Relaxed surfaces of Ga2SbAs (P-4m2)

Miller indices refer to the conventional cell with roughly a = 4.2 Å, c = 6.0 Å. A slab's termination, or an adsorbate's site, needn't be the most stable one. Unless it was free, the lattice is the bulk crystal's, which may come from another functional.

A (112) slab with N added as an adsorbate (4 As, 8 Ga, 1 N and 4 Sb atoms, net moment 1 μB), relaxed in RPBE with the first 8 atoms held:
17
Lattice="6.0468 0 0 0 8.5571 0 0 0 20.8403" pbc="T T F"
Sb 0.04 4.351 5.579
As 0.004 8.457 5.822
Ga 4.936 2.057 6.41
Ga 4.721 6.464 6.544
Ga 1.332 4.377 7.982
Ga 1.355 8.465 7.966
Sb 2.879 2.147 8.102
As 2.861 6.414 8.221
As 5.915 4.312 10.101
Ga 4.445 2.228 10.364
Ga 4.298 6.328 10.363
Sb 5.946 8.535 10.353
Ga 1.92 4.262 11.523
N 2.945 5.878 11.659
Ga 1.792 0.359 12.289
As 3.144 2.411 12.545
Sb 2.553 6.656 13.534

A (112) slab with N added as an adsorbate (4 As, 8 Ga, 1 N and 4 Sb atoms, net moment 1 μB), relaxed in RPBE with the first 8 atoms held:
17
Lattice="6.0468 0 0 0 8.5571 0 0 0 20.8403" pbc="T T F"
Sb 0.04 4.351 5.579
As 0.004 8.457 5.822
Ga 4.936 2.057 6.41
Ga 4.721 6.464 6.544
Ga 1.332 4.377 7.982
Ga 1.355 8.465 7.966
Sb 2.879 2.147 8.102
As 2.861 6.414 8.221
As 5.928 4.301 10.098
Ga 4.39 2.261 10.345
Sb 5.917 8.55 10.312
Ga 4.366 6.33 10.369
N 3.045 2.733 11.652
Ga 1.804 4.253 11.707
Ga 1.715 8.351 12.283
Sb 3.177 6.203 12.837
As 2.276 2.064 13.206

A (112) slab with N added as an adsorbate (4 As, 8 Ga, 1 N and 4 Sb atoms, net moment 1 μB), relaxed in RPBE with the first 8 atoms held:
17
Lattice="6.0468 0 0 0 8.5571 0 0 0 20.8403" pbc="T T F"
Sb 0.04 4.351 5.579
As 0.004 8.457 5.822
Ga 4.936 2.057 6.41
Ga 4.721 6.464 6.544
Ga 1.332 4.377 7.982
Ga 1.355 8.465 7.966
Sb 2.879 2.147 8.102
As 2.861 6.414 8.221
As 5.834 4.326 10.038
Ga 4.333 6.341 10.312
Sb 5.928 8.53 10.253
Ga 4.398 2.242 10.408
Ga 1.393 4.364 11.909
Ga 1.948 8.266 11.928
As 3.08 1.85 12.609
N 1.487 2.687 12.743
Sb 3.177 6.102 12.786

A (112) slab with N added as an adsorbate (4 As, 8 Ga, 1 N and 4 Sb atoms, net moment 1 μB), relaxed in RPBE with the first 8 atoms held:
17
Lattice="6.0468 0 0 0 8.5571 0 0 0 20.8403" pbc="T T F"
Sb 0.04 4.351 5.579
As 0.004 8.457 5.822
Ga 4.936 2.057 6.41
Ga 4.721 6.464 6.544
Ga 1.332 4.377 7.982
Ga 1.355 8.465 7.966
Sb 2.879 2.147 8.102
As 2.861 6.414 8.221
As 5.855 4.289 10.05
Sb 5.931 0.017 10.268
Ga 4.384 2.24 10.332
Ga 4.333 6.331 10.424
Ga 1.939 0.349 11.949
Ga 1.433 4.118 11.91
As 3.116 2.42 12.519
Sb 3.113 6.651 12.903
N 1.38 5.614 13.031

A (112) slab (4 As, 8 Ga and 4 Sb atoms), relaxed in RPBE with the first 8 atoms held:
16
Lattice="6.0468 0 0 0 8.5571 0 0 0 20.8403" pbc="T T F"
Sb 0.04 4.351 5.579
As 0.004 8.457 5.822
Ga 4.936 2.057 6.41
Ga 4.721 6.464 6.544
Ga 1.332 4.377 7.982
Ga 1.355 8.465 7.966
Sb 2.879 2.147 8.102
As 2.861 6.414 8.221
As 5.886 4.29 10.119
Sb 5.902 -0.001 10.235
Ga 4.384 2.238 10.364
Ga 4.357 6.327 10.359
Ga 1.706 4.24 11.793
Ga 1.912 0.087 11.924
As 3.028 2.239 12.503
Sb 3.064 6.356 12.761

A (001) slab (6 As, 12 Ga and 6 Sb atoms), relaxed in r2SCAN+rVV10 with the first 14 atoms held:
24
Lattice="5.8787 0 0 0 5.8787 0 0 0 31.9196" pbc="T T F"
Sb 0 0 11.449
Sb 2.939 2.939 11.449
Ga 1.47 1.47 13.02
Ga 4.409 4.409 13.02
As 2.939 0 14.388
As 0 2.939 14.388
Ga 4.409 1.47 15.757
Ga 1.47 4.409 15.757
Sb 0 0 17.328
Sb 2.939 2.939 17.328
Ga 1.47 1.47 18.9
Ga 4.409 4.409 18.9
As 2.939 0 20.268
As 0 2.939 20.268
Ga 4.409 4.409 8.267
As 2.784 0.155 8.369
As 0.155 2.784 8.369
Ga 4.409 1.47 9.848
Ga 1.47 4.409 9.848
Ga 4.409 1.47 21.665
Ga 1.47 4.409 21.665
Sb 3.219 3.219 23.343
Sb 5.599 5.599 23.343
Ga 1.47 1.47 23.42

A (311) slab (8 As, 16 Ga and 8 Sb atoms), relaxed in r2SCAN+rVV10 with the first 12 atoms held:
32
Lattice="7.2008 0 0 -0.0019 10.9987 0 0 0 24.2" pbc="T T F"
Ga 1.117 6.339 10.303
As 6 5.499 10.646
Ga 0.081 10.159 10.989
Sb 4.799 9.427 11.287
Ga 5.918 3.196 11.586
As 3.6 2.357 11.929
Ga 4.883 7.016 12.271
Sb 2.4 6.285 12.57
Ga 3.518 0.054 12.869
As 1.199 10.213 13.211
Ga 2.483 3.874 13.554
Sb 0 3.142 13.853
Sb 4.608 7.803 7.031
As 3.394 0.762 7.948
Ga 6.559 9.233 7.913
Ga 5.743 0.547 8.254
Sb 2.202 4.71 8.465
Ga 4.467 5.904 8.775
Ga 3.472 9.457 8.884
As 1.181 8.632 9.423
Ga 2.634 2.386 9.639
Sb 0.099 1.639 10.011
Ga 1.191 7.978 14.294
As 5.937 7.028 14.56
Ga 0.296 0.715 14.86
Ga 5.487 4.655 15.107
Sb 5.005 10.995 15.111
Ga 4.332 8.554 15.634
As 3.307 4.002 15.917
Ga 3.283 1.572 16.169
Sb 1.996 8.599 16.793
As 1.423 0.264 16.999

A (311) slab (8 As, 16 Ga and 8 Sb atoms), relaxed in r2SCAN+rVV10 with the first 12 atoms held:
32
Lattice="7.2008 0 0 -0.0019 10.9987 0 0 0 24.2442" pbc="T T F"
Ga 4.883 7.016 10.391
Sb 2.4 6.285 10.69
Ga 3.518 0.054 10.989
As 1.199 10.213 11.331
Ga 2.483 3.874 11.674
Sb 0 3.142 11.973
Ga 1.117 7.91 12.271
As 6 7.07 12.614
Ga 0.083 0.731 12.957
Sb 4.801 0 13.256
Ga 5.918 4.767 13.554
As 3.6 3.928 13.897
As 0.898 8.728 7.376
Sb 6.962 1.676 7.746
Ga 2.835 10.059 7.863
Ga 2.258 1.473 8.299
As 5.787 5.56 8.642
Ga 0.693 6.734 8.733
Ga 0.033 10.353 9.069
Sb 4.818 9.415 9.395
Ga 6.022 3.292 9.598
As 3.653 2.39 10.094
Ga 4.962 8.625 14.291
Sb 2.404 7.849 14.641
Ga 3.718 1.626 14.951
As 1.351 0.869 15.107
Ga 1.958 5.294 15.073
Ga 0.767 9.603 15.709
Sb 6.856 4.812 16.132
Ga 6.863 2.2 16.204
As 5.803 9.192 16.604
Sb 4.963 0.725 17.192

A (211) slab (7 As, 14 Ga and 7 Sb atoms), relaxed in r2SCAN+rVV10 with the first 12 atoms held:
28
Lattice="7.2008 0 0 -2.4015 7.9602 0 0 0 25.3888" pbc="T T F"
Ga 3.518 1.135 10.685
Ga 2.483 5.015 10.746
As 1.201 0.361 11.159
Sb 0 4.342 11.159
Ga 0.083 2.121 12.519
Ga -1.283 6.2 12.458
Sb 4.801 1.447 12.931
As 3.6 5.427 12.931
Ga 3.518 3.306 14.23
Ga 2.483 7.186 14.291
As 1.201 2.532 14.704
Sb 0 6.512 14.704
Sb -0.231 2.207 7.216
As -1.47 6.191 7.523
Ga 0.437 7.593 7.734
Ga 2.26 2.084 7.813
Ga -1.181 4.09 8.786
Ga 0.069 0.119 8.887
As 3.658 3.281 9.449
Sb 2.441 7.221 9.368
Ga 1.349 0.456 16.108
Ga 0.141 4.335 16.108
As 3.76 7.667 16.4
Sb 4.775 3.606 16.607
Ga 4.453 1.119 17.386
Ga 3.161 5.534 17.367
As 0.993 5.261 18.307
Sb 0.102 7.831 18.522
